Relaxed structures: P4/mbm Mo3B2(100) on Pnma SrHfO3(001)

5 cells of Mo3B2(100) on 2 of SrHfO3(001), with [010] along [100]; the film is strained by +3.7% and −3.9% in the plane and +0.2% along its normal. The learned potential PET-MAD placed the film on the substrate, for up to three pairs of terminations. DFT then relaxed up to 6 Å on each side of the interface, with the rest of the substrate held and the rest of the film rigid, and the same atoms of each slab alone.

The strained slab of P4/mbm Mo3B2(100) alone (40 B and 60 Mo atoms), relaxed in r2SCAN+rVV10:
100
Lattice="5.779 0 0 0 16.2925 0 0 0 25.6" pbc="T T F"
B 1.019 0.408 7.254
B 1.019 3.667 7.254
B 1.019 6.925 7.254
B 1.019 10.184 7.254
B 1.019 13.442 7.254
Mo 2.54 2.037 7.592
Mo 2.54 5.296 7.592
Mo 2.54 8.554 7.592
Mo 2.54 11.813 7.592
Mo 2.54 15.071 7.592
Mo 5.467 2.037 8.299
Mo 5.467 5.296 8.299
Mo 5.467 8.554 8.299
Mo 5.467 11.813 8.299
Mo 5.467 15.071 8.299
B 3.851 0.408 8.671
B 3.851 3.667 8.671
B 3.851 6.925 8.671
B 3.851 10.184 8.671
B 3.851 13.442 8.671
Mo 1.616 0.408 9.429
Mo 1.616 3.667 9.429
Mo 1.616 6.925 9.429
Mo 1.616 10.184 9.429
Mo 1.616 13.442 9.429
B 5.134 0.408 10.001
B 5.134 3.667 10.001
B 5.134 6.925 10.001
B 5.134 10.184 10.001
B 5.134 13.442 10.001
Mo 3.494 2.038 10.471
Mo 3.494 5.296 10.471
Mo 3.494 8.555 10.471
Mo 3.494 11.813 10.471
Mo 3.494 15.072 10.471
Mo 0.574 2.037 11.377
Mo 0.574 5.296 11.377
Mo 0.574 8.554 11.377
Mo 0.574 11.813 11.377
Mo 0.574 15.071 11.377
B 2.25 0.408 11.723
B 2.25 3.667 11.723
B 2.25 6.926 11.723
B 2.25 10.184 11.723
B 2.25 13.443 11.723
Mo 4.489 0.409 12.405
Mo 4.489 3.667 12.405
Mo 4.489 6.926 12.405
Mo 4.489 10.185 12.405
Mo 4.489 13.443 12.405
B 0.949 0.408 13.079
B 0.949 3.666 13.079
B 0.949 6.925 13.079
B 0.949 10.183 13.079
B 0.949 13.442 13.079
Mo 2.601 2.038 13.439
Mo 2.601 5.297 13.439
Mo 2.601 8.555 13.439
Mo 2.601 11.814 13.439
Mo 2.601 15.072 13.439
Mo 5.485 2.037 14.357
Mo 5.485 5.296 14.357
Mo 5.485 8.554 14.357
Mo 5.485 11.813 14.357
Mo 5.485 15.071 14.357
B 3.847 0.408 14.725
B 3.847 3.666 14.725
B 3.847 6.925 14.725
B 3.847 10.183 14.725
B 3.847 13.442 14.725
Mo 1.603 0.408 15.395
Mo 1.603 3.667 15.395
Mo 1.603 6.925 15.395
Mo 1.603 10.184 15.395
Mo 1.603 13.442 15.395
B 5.181 0.405 16.109
B 5.181 3.663 16.109
B 5.181 6.922 16.109
B 5.181 10.18 16.109
B 5.181 13.439 16.109
Mo 3.545 2.032 16.492
Mo 3.545 5.291 16.492
Mo 3.545 8.549 16.492
Mo 3.545 11.808 16.492
Mo 3.545 15.066 16.492
Mo 0.624 2.035 17.268
Mo 0.624 5.294 17.268
Mo 0.624 8.552 17.268
Mo 0.624 11.811 17.268
Mo 0.624 15.069 17.268
B 2.291 0.401 17.646
B 2.291 3.66 17.646
B 2.291 6.918 17.646
B 2.291 10.177 17.646
B 2.291 13.435 17.646
Mo 4.372 0.414 18.32
Mo 4.372 3.673 18.32
Mo 4.372 6.931 18.32
Mo 4.372 10.19 18.32
Mo 4.372 13.448 18.32
